Relaxed structures from a DFT study of randomly placed Ta atoms on Si sites in Ta2Si (I4/mcm); 6.2 per 100 lattice sites, or 19% of the Si sites

They can include metastable forms, forms that only their symmetry keeps from distorting, and reference structures, such as a clean host or a free molecule. Many lattices were held, and may come from another functional. Learned potentials proposed many of the starting structures, and made any amorphous part.

A periodic cell (57 Si and 153 Ta atoms), relaxed in PBEsol with the lattice free:
210
Lattice="-3.1023 -3.0957 -12.7787 -3.0997 -15.4809 2.5556 -15.4696 3.089 2.5471" pbc="T T T"
Ta -9.297 -3.123 -11.501
Si -3.121 -3.105 -11.531
Si -6.211 -6.193 -11.445
Ta -7.218 -16.481 -10.26
Ta -8.326 -13.386 -10.269
Ta -5.231 -2.095 -10.258
Ta -14.547 -1.058 -10.282
Ta -7.246 -10.304 -10.224
Ta -5.222 -8.295 -10.188
Ta -11.429 -8.212 -10.156
Ta -10.325 -5.226 -10.159
Ta -4.1 -5.191 -10.223
Ta -13.392 -4.089 -10.223
Ta -11.359 -2.103 -10.178
Ta -10.265 -11.421 -10.143
Ta -8.297 -7.128 -10.12
Ta -7.138 -4.092 -10.121
Si -9.3 -15.479 -8.96
Ta -6.178 -12.364 -8.95
Si -15.484 -3.12 -8.972
Si -12.341 -12.408 -8.897
Si -15.452 -9.266 -8.925
Si -9.304 -9.279 -8.901
Si -6.18 -6.195 -8.903
Si -18.59 -6.136 -8.941
Si -12.385 -6.149 -8.895
Si -9.272 -3.105 -8.898
Ta -3.045 -3.046 -8.941
Ta -5.282 -16.422 -7.783
Ta -19.546 -8.248 -7.777
Ta -19.614 -14.543 -7.69
Ta -13.321 -14.506 -7.679
Ta -16.452 -13.382 -7.665
Ta -20.694 -11.382 -7.731
Ta -14.45 -11.376 -7.671
Ta -17.585 -10.227 -7.652
Ta -13.341 -8.274 -7.669
Ta -4.091 -7.172 -7.703
Ta -16.459 -7.125 -7.681
Ta -14.468 -5.168 -7.669
Ta -17.568 -4.079 -7.675
Ta -16.461 -1.038 -7.737
Ta -11.367 -16.467 -7.604
Ta -7.263 -14.472 -7.609
Ta -10.27 -13.404 -7.637
Ta -8.331 -11.392 -7.59
Ta -11.383 -10.299 -7.618
Ta -5.199 -10.244 -7.624
Ta -7.197 -8.291 -7.64
Ta -10.28 -7.187 -7.622
Ta -8.281 -5.207 -7.62
Ta -11.369 -4.074 -7.63
Ta -5.209 -4.1 -7.625
Ta -13.391 -2.15 -7.617
Ta -7.181 -2.1 -7.625
Ta -10.248 -1.005 -7.579
Ta -15.518 -15.492 -6.376
Si -18.595 -12.405 -6.408
Si -12.381 -12.415 -6.386
Si -15.459 -9.266 -6.438
Si -9.271 -9.292 -6.372
Si -18.59 -6.177 -6.424
Si -12.376 -6.179 -6.404
Si -6.179 -6.209 -6.39
Si -15.504 -3.074 -6.388
Si -9.273 -3.11 -6.37
Si -9.293 -15.496 -6.348
Si -6.214 -12.394 -6.346
Si -3.107 -3.093 -6.347
Si -12.372 -0.014 -6.339
Ta -16.398 -11.451 -5.291
Ta -13.334 -10.279 -5.179
Ta -17.616 -8.274 -5.228
Ta -11.37 -8.285 -5.151
Ta -5.2 -8.309 -5.17
Ta -14.49 -7.167 -5.206
Ta -16.467 -5.184 -5.172
Ta -13.382 -4.085 -5.161
Ta -11.38 -14.471 -5.085
Ta -8.314 -13.374 -5.065
Ta -10.283 -11.398 -5.12
Ta -4.135 -11.352 -5.137
Ta -19.601 -10.307 -5.08
Ta -7.189 -10.294 -5.073
Ta -8.293 -7.205 -5.123
Ta -10.279 -5.198 -5.145
Ta -4.108 -5.214 -5.119
Ta -7.194 -4.127 -5.116
Ta -17.571 -2.125 -5.053
Ta -11.369 -2.127 -5.085
Ta -5.217 -2.109 -5.111
Ta -14.454 -1.019 -5.092
Ta -8.284 -1.016 -5.114
Ta -7.225 -16.468 -5.047
Ta -17.582 -14.503 -5.037
Ta -5.24 -14.507 -5.016
Ta -14.423 -13.408 -5.035
Ta -16.419 0.968 -4.96
Ta -15.54 -9.362 -3.855
Si -9.286 -9.315 -3.869
Si -18.537 -6.187 -3.891
Si -12.394 -6.196 -3.903
Si -6.199 -6.227 -3.869
Si -15.438 -3.088 -3.866
Si -9.276 -3.106 -3.858
Si -3.102 -3.113 -3.852
Si -9.303 -15.488 -3.819
Ta -18.553 -12.372 -3.827
Si -12.361 -12.373 -3.829
Si -6.189 -12.376 -3.811
Ta -3.013 -9.251 -3.849
Si -12.37 -0.04 -3.824
Ta -13.431 -8.318 -2.651
Ta -10.226 -7.203 -2.669
Ta -5.262 -4.086 -2.67
Ta -17.565 -4.03 -2.68
Ta -10.266 -13.387 -2.585
Ta -14.462 -11.45 -2.558
Ta -8.289 -11.392 -2.567
Ta -11.369 -10.277 -2.596
Ta -7.17 -8.301 -2.62
Ta -16.479 -7.242 -2.597
Ta -4.136 -7.181 -2.551
Ta -14.511 -5.178 -2.636
Ta -8.307 -5.187 -2.607
Ta -2.08 -5.227 -2.623
Ta -11.386 -4.082 -2.634
Ta -7.212 -2.095 -2.594
Ta -0.999 -2.094 -2.583
Ta -16.454 -0.998 -2.56
Ta -10.293 -1.01 -2.574
Ta -4.09 -0.973 -2.633
Ta -5.225 -16.461 -2.504
Ta -13.344 -14.505 -2.543
Ta -7.217 -14.468 -2.55
Ta -4.128 -13.405 -2.514
Ta -5.211 -10.286 -2.531
Ta -13.381 -2.111 -2.543
Ta -14.475 0.963 -2.525
Ta -16.458 -13.41 -2.445
Ta -17.668 -10.264 -2.37
Si -9.253 -9.285 -1.358
Si -9.297 -15.486 -1.309
Si -12.35 -12.377 -1.307
Si -6.206 -12.386 -1.27
Si -15.515 -9.335 -1.264
Si -3.098 -9.266 -1.267
Ta -12.375 -6.277 -1.337
Si -6.227 -6.181 -1.322
Ta -3.133 -3.164 -1.268
Si -15.483 -3.113 -1.325
Si -9.311 -3.101 -1.343
Si -12.37 -0.036 -1.272
Si -6.192 -0.013 -1.33
Si -18.582 -12.405 -1.211
Ta -11.391 -14.511 -0.09
Ta -10.211 -11.361 -0.078
Ta -13.399 -10.275 -0.103
Ta -5.23 -8.317 -0.055
Ta -8.318 -7.252 -0.062
Ta -7.213 -4.028 -0.1
Ta -8.334 -1.007 -0.093
Ta -5.21 -14.481 0.005
Ta -14.457 -13.444 -0.029
Ta -8.31 -13.392 -0.034
Ta -16.459 -11.458 0.043
Ta -4.113 -11.38 0.001
Ta -7.195 -10.297 -0.03
Ta -11.3 -8.438 0.002
Ta -14.593 -7.198 -0.023
Ta -2.133 -7.128 0.003
Ta -4.167 -5.184 0.035
Ta -10.192 -5.14 0.002
Ta -13.405 -4.018 -0.013
Ta -11.361 -2.136 -0.011
Ta -5.155 -2.071 -0.002
Ta -14.49 -1.017 -0.016
Ta -2.114 -0.997 0.023
Ta -10.282 0.951 0.009
Ta -13.39 2.045 -0.002
Ta -17.617 -8.347 0.062
Ta -16.421 -5.131 0.073
Ta -0.965 -4.055 0.061
Si -6.217 -12.378 1.249
Si -15.465 -9.323 1.246
Si -3.102 -9.265 1.226
Si -18.578 -12.413 1.281
Ta -12.341 -12.336 1.277
Si -9.223 -9.3 1.303
Ta -12.34 -6.246 1.29
Ta -6.251 -6.169 1.28
Si -9.265 -3.062 1.279
Si -15.497 -3.046 1.304
Si -12.385 -0.057 1.254
Ta -7.171 -14.464 2.498
Ta -10.274 -13.412 2.516
Ta -14.503 -11.431 2.511
Ta -17.622 -10.3 2.482
Ta -16.449 -7.171 2.479
Ta -13.392 -2.118 2.545
Ta -14.485 0.978 2.514
Ta -8.284 -11.392 2.557
Ta -11.309 -10.209 2.594
Ta -13.406 -8.282 2.574
Ta -10.165 -7.206 2.63
Ta -14.479 -5.128 2.604
Ta -11.361 -4.036 2.595
Si -18.592 -12.401 3.811
Si -12.37 -12.396 3.833
Ta -15.462 -9.334 3.818

A periodic cell (57 Si and 153 Ta atoms), relaxed in PBEsol with the lattice free:
210
Lattice="6.1492 -12.508 5.168 12.2521 6.2113 -5.2159 2.9761 9.2696 12.7677" pbc="T T T"
Ta 12.755 5.873 -3.871
Ta 13.168 2.397 -2.52
Ta 11.127 4.192 -2.522
Ta 12.336 -0.016 -1.294
Si 9.169 3.093 -1.308
Si 12.217 6.215 -1.253
Ta 15.896 -3.051 -1.22
Ta 2.119 1.097 -0.29
Ta 5.179 2.154 -0.17
Ta 7.137 -2.086 -0.091
Ta 8.24 1.008 -0.058
Ta 7.102 4.143 -0.108
Ta 10.153 -1.074 0.013
Ta 14.28 1.131 0.043
Ta 11.213 2.079 0.049
Ta 10.122 5.197 0
Ta 11.249 8.294 -0.005
Ta 13.245 -2.309 0.105
Ta 13.196 4.072 0.097
Ta 17.525 -4.473 0.197
Ta 14.214 7.187 0.195
Ta 15.986 -0.937 0.478
Si 6.18 -0.038 1.203
Si 9.142 3.092 1.245
Si 12.259 -6.264 1.252
Si 15.343 -3.297 1.331
Si 9.127 -3.171 1.27
Ta 2.833 -2.49 1.28
Si 12.259 -0.074 1.296
Si 12.162 6.171 1.322
Si 15.277 3.03 1.385
Ta 3.832 0.787 1.778
Ta 5.097 4.167 2.348
Ta 7.057 2.085 2.406
Ta 11.276 -8.37 2.466
Ta 14.325 -7.317 2.547
Ta 8.11 -7.225 2.473
Ta 10.141 -5.281 2.517
Ta 3.767 -4.921 2.465
Ta 11.233 -2.183 2.547
Ta 10.135 0.947 2.523
Ta 8.16 5.202 2.466
Ta 10.11 7.221 2.516
Ta 16.338 -5.37 2.616
Ta 7.031 -4.196 2.561
Ta 13.236 -4.206 2.577
Ta 17.404 -2.226 2.56
Ta 5.183 -2.125 2.564
Ta 14.294 -1.153 2.649
Ta 8.127 -1.028 2.575
Ta 16.285 0.928 2.593
Ta 13.173 2.047 2.624
Ta 0.953 2.102 2.624
Ta 11.21 4.069 2.552
Ta 14.254 5.149 2.61
Ta 13.196 8.291 2.57
Ta 2.357 -0.697 3.353
Si 9.198 -9.3 3.73
Ta 5.496 -6.545 3.708
Si 6.03 6.255 3.697
Si 12.232 -6.3 3.785
Si 9.123 -3.189 3.797
Si 12.204 -0.076 3.825
Ta 5.589 0.295 3.827
Ta 3.414 2.61 3.801
Si 9.121 3.037 3.765
Si 12.177 6.169 3.821
Si 15.311 9.216 3.811
Si 15.336 -3.223 3.856
Si 15.275 3.063 3.86
Si 3.079 -3.043 3.973
Ta 7.051 4.212 4.862
Ta 7.038 -8.413 5.034
Ta 10.15 -7.261 5.04
Ta 8.049 -5.331 5.013
Ta 11.235 -4.215 5.038
Ta 19.409 -2.254 5.002
Ta 8.147 0.818 4.983
Ta 8.158 7.224 4.996
Ta 11.218 8.272 5.046
Ta 14.233 13.328 5.02
Ta 14.319 -5.299 5.088
Ta 13.204 -2.19 5.094
Ta 7.035 -2.127 5.059
Ta 10.161 -1.118 5.075
Ta 16.348 -1.088 5.121
Ta 14.314 0.929 5.1
Ta 11.209 2.041 5.081
Ta 17.308 1.965 5.082
Ta 13.174 4.067 5.11
Ta 4.029 5.088 5.093
Ta 10.124 5.13 5.06
Ta 14.29 7.143 5.092
Ta 13.186 10.25 5.075
Ta 5.129 -4.163 5.168
Ta 16.313 5.166 5.15
Ta 4.033 -1.147 5.454
Ta 5.365 2.24 5.696
Si 9.138 -9.373 6.319
Si 12.255 -6.278 6.322
Si 9.131 -3.224 6.295
Si 12.24 -0.092 6.349
Ta 18.753 0.143 6.348
Ta 8.905 3.008 6.341
Si 6.1 6.221 6.286
Si 9.153 9.302 6.289
Si 15.298 9.263 6.329
Si 12.178 12.367 6.337
Si 6.066 -6.34 6.356
Si 15.303 -3.193 6.36
Si 6.15 -0.087 6.449
Si 15.254 3.009 6.375
Si 3.027 3.058 6.432
Si 12.206 6.176 6.353
Ta 10.158 -5.294 7.537
Ta 17.337 4.055 7.539
Ta 7.074 8.343 7.528
Ta 8.168 -7.385 7.601
Ta 7.057 -4.238 7.595
Ta 13.245 -4.188 7.62
Ta 11.241 -2.226 7.602
Ta 17.384 -2.184 7.6
Ta 8.194 -1.135 7.607
Ta 14.307 -1.116 7.632
Ta 16.266 0.872 7.65
Ta 10.21 0.967 7.598
Ta 11.238 4.048 7.603
Ta 14.252 5.113 7.638
Ta 8.205 5.275 7.601
Ta 16.244 7.019 7.592
Ta 4.009 7.13 7.587
Ta 10.158 7.235 7.574
Ta 13.251 8.259 7.637
Ta 11.228 10.28 7.586
Ta 14.206 11.277 7.621
Ta 13.199 1.999 7.65
Ta 5.122 4.107 7.687
Ta 5.138 -2.176 7.788
Ta 4.031 0.915 7.793
Ta 2.035 5.026 7.775
Ta 7.045 1.975 7.942
Ta 19.086 2.141 8.123
Si 6.085 6.299 8.8
Si 9.169 9.315 8.831
Si 9.152 -3.212 8.86
Si 15.317 -3.189 8.911
Si 18.312 -0.191 8.931
Si 12.211 -0.114 8.902
Si 15.289 3.025 8.924
Si 9.205 3.106 8.926
Si 18.291 5.983 8.927
Si 12.188 6.134 8.896
Ta 15.746 9.351 8.91
Si 12.166 12.397 8.855
Si 6.105 -6.341 8.979
Si 6.085 -0.108 9.058
Ta 8.411 -5.547 9.662
Ta 8.488 0.624 9.764
Ta 7.025 4.308 10.034
Ta 8.204 7.202 10.045
Ta 7.003 -2.193 10.143
Ta 4.035 5.195 10.11
Ta 11.262 8.234 10.125
Ta 5.106 8.335 10.082
Ta 13.143 10.288 10.148
Ta 7.106 10.355 10.085
Ta 10.108 11.41 10.115
Ta 11.23 -4.172 10.161
Ta 13.232 -2.209 10.164
Ta 10.229 -1.309 10.227
Ta 16.252 -1.119 10.21
Ta 14.287 0.909 10.179
Ta 11.246 2.036 10.197
Ta 19.301 3.916 10.217
Ta 13.186 4.02 10.193
Ta 10.109 5.131 10.223
Ta 14.279 7.107 10.174
Ta 17.297 1.918 10.254
Ta 5.146 2.056 10.286
Ta 16.297 5.093 10.267
Ta 17.429 7.954 10.452
Si 9.233 9.315 11.335
Si 12.231 -0.128 11.446
Ta 8.545 2.762 11.423
Si 6.15 6.331 11.365
Ta 8.78 -3.594 11.457
Si 15.243 3.004 11.486
Si 12.19 6.119 11.459
Ta 6.579 0.222 11.643
Ta 3.83 6.982 12.268
Ta 5.214 4.295 12.482
Ta 7.217 8.361 12.455
Ta 10.158 0.991 12.612
Ta 11.197 -2.285 12.721
Ta 14.286 -1.118 12.73
Ta 13.155 1.995 12.725
Ta 11.118 3.991 12.691
Ta 8.122 5.269 12.716
Ta 8.321 -1.335 12.802
Ta 16.222 0.891 12.77
Ta 19.329 1.984 12.757
Ta 17.34 3.975 12.768
Ta 14.215 5.084 12.766
Ta 6.64 2.285 13.399
Si 12.149 -0.108 13.974
Si 9.044 3.128 13.967
Si 9.167 -3.334 14.075
Ta 8.372 0.678 14.697
Ta 10.122 -1.229 15.305
Si 9.134 -3.276 16.637

A periodic cell (57 Si and 153 Ta atoms), relaxed in PBEsol with the lattice free:
210
Lattice="6.1983 6.2037 -10.2257 12.4072 -6.1379 5.1601 -3.1703 -15.4117 -7.6533" pbc="T T T"
Si 3.008 -9.241 -16.611
Ta 8.258 -11.317 -15.302
Ta 5.089 -10.2 -15.327
Ta 3.971 -7.174 -15.302
Si 6.144 -12.258 -14.043
Si 3 -9.22 -14.03
Si 9.282 -9.209 -14.045
Si 6.035 -6.15 -14.04
Ta 8.148 -7.12 -12.878
Ta 11.335 -14.381 -12.768
Ta 8.25 -13.253 -12.793
Ta 4.049 -11.305 -12.78
Ta 10.251 -11.302 -12.789
Ta 0.889 -10.21 -12.76
Ta 7.179 -10.174 -12.799
Ta 1.994 -7.137 -12.786
Ta 7.02 -4.07 -12.791
Ta 5.053 -2.033 -12.807
Ta 5.112 -8.256 -12.749
Ta 3.976 -5.209 -12.677
Ta 10.017 -5.323 -12.122
Si -0.113 -12.306 -11.489
Si 12.345 -12.286 -11.5
Si 6.177 -12.233 -11.521
Si 2.992 -9.225 -11.529
Ta 9.374 -9.073 -11.473
Si 6.164 -6.171 -11.462
Ta 8.884 -2.705 -11.46
Ta 6.536 -0.352 -11.501
Ta 7.083 -14.35 -10.296
Ta 4.055 -13.22 -10.303
Ta 10.272 -13.227 -10.255
Ta 1.995 -11.319 -10.282
Ta 14.434 -11.322 -10.254
Ta 5.118 -10.176 -10.289
Ta 0.906 -8.209 -10.258
Ta 4.005 -7.112 -10.306
Ta 5.105 -4.087 -10.251
Ta 5.251 2.056 -10.348
Ta 11.28 -16.382 -10.16
Ta 13.318 -14.393 -10.195
Ta 8.266 -11.261 -10.223
Ta 7.157 -8.233 -10.179
Ta 13.328 -8.162 -10.228
Ta 2.02 -5.129 -10.19
Ta 4.062 -0.926 -10.187
Ta 8.373 1.07 -10.18
Ta 7.188 4.09 -10.22
Ta 11.425 -10.227 -10.133
Ta 8.234 -5.14 -10.093
Ta 11.4 -3.968 -10.145
Ta 10.405 -0.948 -10.106
Ta 10.359 -7.038 -9.974
Ta 6.98 -2.288 -9.624
Si 2.961 -9.211 -9.055
Si -0.095 -12.336 -8.996
Si 6.149 -12.25 -8.974
Ta 3.101 -15.375 -8.925
Ta 9.206 -15.305 -8.905
Si 12.339 -12.32 -8.904
Si 9.341 -9.201 -8.893
Ta 15.42 -9.186 -8.914
Si 6.125 -6.138 -8.934
Si 9.336 -3.073 -8.875
Si 3.053 -3.048 -8.936
Si 6.182 0.081 -8.948
Si 9.324 3.143 -8.927
Si 12.456 -6.09 -8.847
Ta 5.003 -8.247 -7.9
Ta 3.945 -11.297 -7.839
Ta 0.882 -10.19 -7.805
Ta -1.111 -14.461 -7.724
Ta 1.979 -13.367 -7.686
Ta 7.199 -10.11 -7.738
Ta 2.034 -7.137 -7.714
Ta 4.033 -5.139 -7.693
Ta 4.077 1.018 -7.655
Ta 7.233 2.155 -7.69
Ta 7.115 -16.42 -7.578
Ta 5.172 -14.353 -7.639
Ta 11.342 -14.364 -7.556
Ta 8.231 -13.244 -7.589
Ta 10.271 -11.297 -7.603
Ta 13.341 -10.246 -7.59
Ta 11.433 -8.205 -7.551
Ta 8.339 -7.106 -7.636
Ta 10.331 -5.125 -7.604
Ta 16.547 -5.142 -7.629
Ta 7.205 -4.097 -7.552
Ta 13.408 -3.99 -7.625
Ta 5.105 -2.115 -7.614
Ta 11.417 -2.027 -7.599
Ta 8.38 -0.956 -7.613
Ta 14.523 -0.924 -7.643
Ta 10.329 1.067 -7.622
Ta 5.227 4.111 -7.598
Ta 10.194 -17.481 -7.546
Ta 14.487 -7.064 -7.524
Si 2.948 -9.242 -6.464
Ta -0.106 -12.348 -6.414
Ta 6.127 -12.213 -6.365
Si 3.062 -3.085 -6.359
Si 15.521 -3.031 -6.374
Ta 6.186 0.029 -6.374
Si 12.417 0.066 -6.368
Si 3.05 -15.406 -6.337
Si 9.196 -15.346 -6.308
Si 12.34 -12.273 -6.323
Si 9.294 -9.194 -6.346
Si 15.425 -9.18 -6.3
Ta 6.139 -6.337 -6.344
Si 12.384 -6.098 -6.319
Si 9.316 -3.081 -6.327
Ta 5.305 -9.825 -5.648
Ta 1.895 -11.313 -5.176
Ta -1.137 -10.282 -5.15
Ta 0.901 -8.308 -5.184
Ta 2.028 -5.155 -5.163
Ta 10.2 -19.461 -5.076
Ta 5.169 -16.386 -5.073
Ta 11.32 -16.342 -5.079
Ta 3.965 -13.303 -5.067
Ta 11.391 -10.183 -5.059
Ta 3.997 -7.184 -5.121
Ta 14.47 -5.122 -5.115
Ta 5.174 -4.085 -5.06
Ta 7.22 -2.128 -5.059
Ta 13.382 -2.042 -5.137
Ta 10.309 -0.982 -5.103
Ta 16.527 -0.914 -5.124
Ta 8.37 1.057 -5.103
Ta 8.242 -17.459 -5.045
Ta 0.885 -14.503 -5.044
Ta 7.112 -14.326 -4.978
Ta 10.25 -13.263 -5.036
Ta 8.34 -11.255 -5.008
Ta 13.349 -8.209 -5.008
Ta 10.328 -7.124 -5.045
Ta 8.282 -5.18 -5.012
Ta 11.407 -4.035 -5.043
Ta 4.043 -1.017 -5.048
Ta 5.184 2.16 -5.043
Ta 7.349 -8.227 -4.865
Si -0.06 -6.199 -3.868
Si 6.165 -18.486 -3.794
Si 9.218 -15.34 -3.8
Si 12.352 -12.275 -3.788
Ta 3.354 -9.65 -3.805
Si 12.413 -6.096 -3.767
Si 3.079 -3.138 -3.804
Si 9.304 -3.088 -3.8
Ta 15.536 -3.029 -3.785
Si 6.219 0.004 -3.824
Si 12.398 0.06 -3.846
Ta 5.772 -11.775 -3.738
Si 9.397 -9.189 -3.718
Si 6.182 -6.149 -3.742
Ta 2.265 -7.035 -3.127
Ta 10.176 -17.473 -2.623
Ta 11.321 -14.374 -2.561
Ta 5.269 -14.301 -2.58
Ta 0.957 -4.121 -2.563
Ta 11.407 -2.07 -2.574
Ta 2.082 -1.031 -2.562
Ta 8.373 -1.016 -2.561
Ta 4.04 0.983 -2.61
Ta 8.24 -19.5 -2.506
Ta 7.127 -16.384 -2.547
Ta 8.233 -13.219 -2.542
Ta 10.297 -11.278 -2.492
Ta 13.369 -10.192 -2.512
Ta 11.435 -8.177 -2.477
Ta 14.466 -7.129 -2.478
Ta 10.325 -5.148 -2.497
Ta 7.228 -4.055 -2.475
Ta 5.17 -2.117 -2.535
Ta 7.364 -10.154 -2.378
Ta 5.274 -8.253 -2.425
Ta 8.351 -7.092 -2.431
Ta 4.107 -5.196 -2.429
Ta 13.378 -4.027 -2.447
Si 9.22 -15.372 -1.294
Si 12.373 -12.308 -1.267
Si 3.075 -3.066 -1.262
Si 6.223 -12.262 -1.193
Si 9.377 -9.183 -1.168
Si 6.234 -6.148 -1.205
Si 12.41 -6.124 -1.196
Si 9.322 -3.063 -1.232
Si 15.486 -3.032 -1.188
Ta 10.263 -13.248 -0.044
Ta 5.201 -4.056 0.022
Ta 4.11 -0.983 0.047
Ta 8.316 -11.293 0.096
Ta 11.428 -10.214 0.059
Ta 7.243 -8.209 0.094
Ta 13.392 -8.225 0.067
Ta 10.332 -7.117 0.088
Ta 8.321 -5.155 0.054
Ta 14.498 -5.135 0.072
Ta 11.385 -4.061 0.053
Ta 7.214 -2.133 0.084
Si 9.335 -9.229 1.346
Si 6.233 -6.121 1.342
Si 12.421 -6.14 1.329
Si 9.33 -3.077 1.338
Ta 11.422 -8.242 2.579
Ta 10.332 -5.155 2.596
Ta 7.249 -4.057 2.593
Si 12.407 -6.163 3.853
